Relaxed structures: P-4m2 InGaP2(100) [zincblende (110)] on Fddd Ag2SeO4(011)

2 cells of InGaP2(100) on 1 of Ag2SeO4(011), with [001] along [100]; the film is strained by +4.3% and +4.0% in the plane and −2.2% along its normal. The learned potential PET-MAD placed the film on the substrate, for up to three pairs of terminations. DFT then relaxed up to 6 Å on each side of the interface, with the rest of the substrate held and the rest of the film rigid, and the same atoms of each slab alone.

The interface (24 Ag, 12 Ga, 12 In, 48 O, 24 P and 12 Se atoms), relaxed in r2SCAN+rVV10:
132
Lattice="5.9573 0 0 0 8.2914 0 0 0 60.48" pbc="T T F"
O 0.469 3.708 6.889
O 0.989 7.856 6.888
Ag 2.938 0.35 7.399
Ag 4.484 4.503 7.405
O 4.939 1.056 7.961
O 2.476 5.207 7.951
Se 1.495 3.872 8.162
Se 5.93 8.019 8.169
O 2.473 2.545 8.317
O 4.957 6.689 8.336
O 0.647 4.029 9.589
O 0.832 8.184 9.589
Ag 4.545 2.665 9.686
Ag 2.879 6.81 9.686
Ag 1.508 1.816 10.749
Ag 5.94 5.958 10.751
O 3.529 0.468 10.897
O 3.917 4.615 10.896
O 5.404 1.95 12.086
O 2.043 6.096 12.086
Se 4.468 0.583 12.261
Se 2.979 4.729 12.261
O 2.043 3.361 12.436
O 5.404 7.507 12.436
O 3.532 0.706 13.634
O 3.914 4.852 13.634
Ag 0 3.542 13.737
Ag 1.489 7.688 13.737
Ag 2.979 2.66 14.834
Ag 4.468 6.806 14.834
O 0.936 1.351 14.937
O 0.554 5.497 14.937
O 5.022 2.841 16.135
O 2.425 6.987 16.135
Se 0 1.474 16.31
Se 1.489 5.619 16.31
O 5.022 0.106 16.485
O 2.425 4.252 16.485
O 0.936 1.597 17.683
O 0.554 5.742 17.683
Ag 2.979 0.287 17.785
Ag 4.468 4.433 17.785
Ag 1.489 3.551 18.883
Ag 0 7.697 18.883
O 3.532 2.241 18.985
O 3.914 6.387 18.985
O 5.404 3.732 20.184
O 2.043 7.878 20.184
Se 4.468 2.364 20.359
Se 2.979 6.51 20.359
O 5.404 0.997 20.534
O 2.043 5.143 20.534
O 3.532 2.487 21.732
O 3.914 6.633 21.732
Ag 1.489 1.178 21.834
Ag 0 5.324 21.834
Ag 4.468 0.296 22.932
Ag 2.979 4.441 22.932
O 0.936 3.132 23.034
O 0.554 7.278 23.034
O 2.425 0.477 24.233
O 5.022 4.623 24.233
Se 0 3.255 24.407
Se 1.489 7.401 24.407
O 5.022 1.888 24.583
O 2.425 6.033 24.583
O 0.94 3.369 25.768
O 0.545 7.503 25.765
Ag 4.413 6.243 25.923
Ag 3.026 1.999 25.974
Ag 0.283 1.178 26.976
Ag 1.297 5.362 26.955
O 3.352 4.075 27.136
O 4.168 8.217 27.248
O 2.211 1.298 28.436
O 5.231 5.449 28.392
O 5.213 2.722 28.482
Se 4.271 4.086 28.499
O 2.208 6.869 28.536
Se 3.139 8.221 28.548
O 3.35 4.147 29.861
O 4.057 8.27 29.957
Ag 0.435 6.017 30.146
Ag 0.522 2.274 30.164
In 3.217 8.251 31.993
P 1.778 2.03 32.083
In 3.165 4.129 32.082
P 1.737 6.204 32.057
P 5.013 4.121 33.837
P 4.988 8.261 33.836
Ga 0.36 2.033 33.943
Ga 0.362 6.204 33.949
In 3.328 4.116 35.818
In 3.322 8.264 35.82
P 1.754 2.044 35.883
P 1.758 6.19 35.884
Ga 0.339 2.045 37.798
P 4.967 4.115 37.799
Ga 0.339 6.19 37.798
P 4.967 8.261 37.799
P 1.742 2.053 39.747
In 3.305 4.123 39.749
P 1.742 6.199 39.747
In 3.305 8.269 39.749
Ga 0.339 2.045 41.696
P 4.967 4.115 41.697
Ga 0.339 6.19 41.696
P 4.967 8.261 41.697
P 1.742 2.053 43.644
In 3.305 4.123 43.646
P 1.742 6.199 43.644
In 3.305 8.269 43.646
Ga 0.339 2.045 45.593
P 4.967 4.115 45.594
Ga 0.339 6.19 45.593
P 4.967 8.261 45.594
P 1.742 2.053 47.542
In 3.305 4.123 47.544
P 1.742 6.199 47.542
In 3.305 8.269 47.544
Ga 0.321 2.056 49.462
P 4.935 4.128 49.52
Ga 0.321 6.202 49.462
P 4.935 8.274 49.52
P 1.764 2.054 51.403
P 1.764 6.2 51.403
In 3.307 4.127 51.546
In 3.307 8.273 51.546
Ga 5.929 2.053 52.926
Ga 5.929 6.199 52.926
P 4.888 4.124 53.58
P 4.888 8.27 53.58

The strained slab of P-4m2 InGaP2(100) [zincblende (110)] alone (12 Ga, 12 In and 24 P atoms), relaxed in r2SCAN+rVV10:
48
Lattice="5.9573 0 0 0 8.2914 0 0 0 35.84" pbc="T T F"
P 1.578 2.038 7.055
P 1.578 6.184 7.056
In 2.891 4.112 7.6
In 2.891 8.257 7.601
Ga 0.324 2.04 9.065
P 4.95 4.113 9.064
Ga 0.324 6.185 9.065
P 4.95 8.258 9.065
P 1.705 2.041 11.062
In 3.285 4.113 11.07
P 1.705 6.186 11.062
In 3.285 8.259 11.07
Ga 0.322 2.039 13.01
P 4.949 4.11 13.011
Ga 0.322 6.185 13.01
P 4.949 8.256 13.011
P 1.724 2.048 14.959
In 3.287 4.118 14.961
P 1.724 6.194 14.959
In 3.287 8.264 14.961
Ga 0.322 2.039 16.908
P 4.949 4.11 16.909
Ga 0.322 6.185 16.908
P 4.949 8.256 16.909
P 1.724 2.048 18.856
In 3.287 4.118 18.858
P 1.724 6.194 18.856
In 3.287 8.264 18.858
Ga 0.322 2.039 20.805
P 4.949 4.11 20.806
Ga 0.322 6.185 20.805
P 4.949 8.256 20.806
P 1.724 2.048 22.754
In 3.287 4.118 22.756
P 1.724 6.194 22.754
In 3.287 8.264 22.756
Ga 0.303 2.051 24.674
P 4.918 4.123 24.732
Ga 0.303 6.197 24.674
P 4.918 8.269 24.732
P 1.747 2.049 26.614
P 1.747 6.195 26.614
In 3.289 4.122 26.758
In 3.289 8.268 26.758
Ga 5.912 2.048 28.138
Ga 5.912 6.194 28.138
P 4.87 4.119 28.792
P 4.87 8.265 28.792

The interface (24 Ag, 12 Ga, 12 In, 48 O, 24 P and 12 Se atoms), relaxed in r2SCAN+rVV10:
132
Lattice="5.9573 0 0 0 8.2914 0 0 0 60.48" pbc="T T F"
O 0.469 3.708 7.091
O 0.989 7.856 7.09
Ag 2.938 0.35 7.601
Ag 4.484 4.503 7.606
O 4.939 1.056 8.162
O 2.476 5.207 8.152
Se 1.495 3.872 8.363
Se 5.93 8.019 8.371
O 2.473 2.545 8.519
O 4.957 6.689 8.537
O 0.647 4.029 9.791
O 0.832 8.184 9.791
Ag 4.545 2.665 9.888
Ag 2.879 6.81 9.888
Ag 1.508 1.816 10.951
Ag 5.94 5.958 10.952
O 3.529 0.468 11.098
O 3.917 4.615 11.098
O 5.404 1.95 12.288
O 2.043 6.096 12.288
Se 4.468 0.583 12.462
Se 2.979 4.729 12.462
O 2.043 3.361 12.637
O 5.404 7.507 12.637
O 3.532 0.706 13.836
O 3.914 4.852 13.836
Ag 0 3.542 13.938
Ag 1.489 7.688 13.938
Ag 2.979 2.66 15.036
Ag 4.468 6.806 15.036
O 0.936 1.351 15.138
O 0.554 5.497 15.138
O 5.022 2.841 16.336
O 2.425 6.987 16.336
Se 0 1.474 16.511
Se 1.489 5.619 16.511
O 5.022 0.106 16.686
O 2.425 4.252 16.686
O 0.936 1.597 17.885
O 0.554 5.742 17.885
Ag 2.979 0.287 17.987
Ag 4.468 4.433 17.987
Ag 1.489 3.551 19.085
Ag 0 7.697 19.085
O 3.532 2.241 19.187
O 3.914 6.387 19.187
O 5.404 3.732 20.385
O 2.043 7.878 20.385
Se 4.468 2.364 20.56
Se 2.979 6.51 20.56
O 5.404 0.997 20.735
O 2.043 5.143 20.735
O 3.532 2.487 21.933
O 3.914 6.633 21.933
Ag 1.489 1.178 22.036
Ag 0 5.324 22.036
Ag 4.468 0.296 23.134
Ag 2.979 4.441 23.134
O 0.936 3.132 23.236
O 0.554 7.278 23.236
O 2.425 0.477 24.434
O 5.022 4.623 24.434
Se 0 3.255 24.609
Se 1.489 7.401 24.609
O 5.022 1.888 24.784
O 2.425 6.033 24.784
O 0.973 3.368 25.949
O 0.518 7.506 25.942
Ag 4.322 6.304 26.085
Ag 3.088 2.13 26.19
Ag 0.288 1.189 27.222
Ag 0.928 5.417 27.164
O 4.365 8.149 27.595
O 4.77 2.865 28.284
O 2.308 1.351 28.371
O 2.329 4.04 28.361
O 4.632 5.518 28.389
O 2.097 6.97 28.542
Se 3.119 8.233 28.682
Se 3.863 4.121 28.883
Ag 0.279 2.327 29.892
Ag 0.068 6.215 30.007
O 3.813 8.286 30.225
O 4.024 4.087 30.55
P 1.557 2.058 31.818
P 1.546 6.208 31.816
Ga 2.777 8.274 31.934
Ga 2.743 4.131 32.045
In 5.839 2.062 33.735
P 4.305 4.142 33.826
In 5.851 6.214 33.75
P 4.301 8.281 33.763
P 1.539 2.064 35.713
Ga 2.869 4.137 35.746
P 1.545 6.214 35.724
Ga 2.876 8.286 35.721
In 5.847 2.064 37.677
P 4.284 4.14 37.675
In 5.847 6.21 37.677
P 4.284 8.285 37.675
P 1.551 2.056 39.625
Ga 2.881 4.131 39.624
P 1.551 6.202 39.625
Ga 2.881 8.277 39.624
In 5.847 2.064 41.574
P 4.284 4.14 41.572
In 5.847 6.21 41.574
P 4.284 8.285 41.572
P 1.551 2.056 43.522
Ga 2.881 4.131 43.521
P 1.551 6.202 43.522
Ga 2.881 8.277 43.521
In 5.847 2.064 45.472
P 4.284 4.14 45.47
In 5.847 6.21 45.472
P 4.284 8.285 45.47
P 1.551 2.056 47.42
Ga 2.881 4.131 47.419
P 1.551 6.202 47.42
Ga 2.881 8.277 47.419
In 5.84 2.06 49.347
In 5.84 6.206 49.347
P 4.256 4.133 49.371
P 4.256 8.279 49.371
P 1.54 2.059 51.361
Ga 2.866 4.132 51.359
P 1.54 6.204 51.361
Ga 2.866 8.278 51.359
In 5.442 2.059 52.831
In 5.442 6.204 52.831
P 4.13 4.13 53.38
P 4.13 8.276 53.38

The strained slab of P-4m2 InGaP2(100) [zincblende (110)] alone (12 Ga, 12 In and 24 P atoms), relaxed in r2SCAN+rVV10:
48
Lattice="5.9573 0 0 0 8.2914 0 0 0 35.84" pbc="T T F"
P 1.474 2.062 7.041
P 1.474 6.208 7.041
Ga 2.496 4.135 7.719
Ga 2.496 8.28 7.719
In 5.853 2.062 9.078
In 5.854 6.208 9.078
P 4.312 4.136 9.222
P 4.312 8.281 9.222
P 1.524 2.063 11.109
P 1.524 6.208 11.109
Ga 2.865 4.136 11.164
Ga 2.865 8.281 11.164
In 5.846 2.06 13.088
P 4.283 4.136 13.086
In 5.846 6.206 13.088
P 4.283 8.281 13.086
P 1.55 2.052 15.036
Ga 2.88 4.127 15.035
P 1.55 6.198 15.036
Ga 2.88 8.273 15.035
In 5.846 2.06 16.985
P 4.283 4.136 16.983
In 5.846 6.206 16.985
P 4.283 8.281 16.983
P 1.55 2.052 18.933
Ga 2.88 4.127 18.932
P 1.55 6.198 18.933
Ga 2.88 8.273 18.932
In 5.846 2.06 20.883
P 4.283 4.136 20.881
In 5.846 6.206 20.883
P 4.283 8.281 20.881
P 1.55 2.052 22.831
Ga 2.88 4.127 22.83
P 1.55 6.198 22.831
Ga 2.88 8.273 22.83
In 5.839 2.056 24.758
P 4.255 4.129 24.782
In 5.839 6.202 24.758
P 4.255 8.275 24.782
P 1.538 2.055 26.772
Ga 2.864 4.128 26.77
P 1.538 6.2 26.772
Ga 2.864 8.274 26.77
In 5.441 2.055 28.242
In 5.441 6.2 28.242
P 4.129 4.126 28.791
P 4.129 8.272 28.791
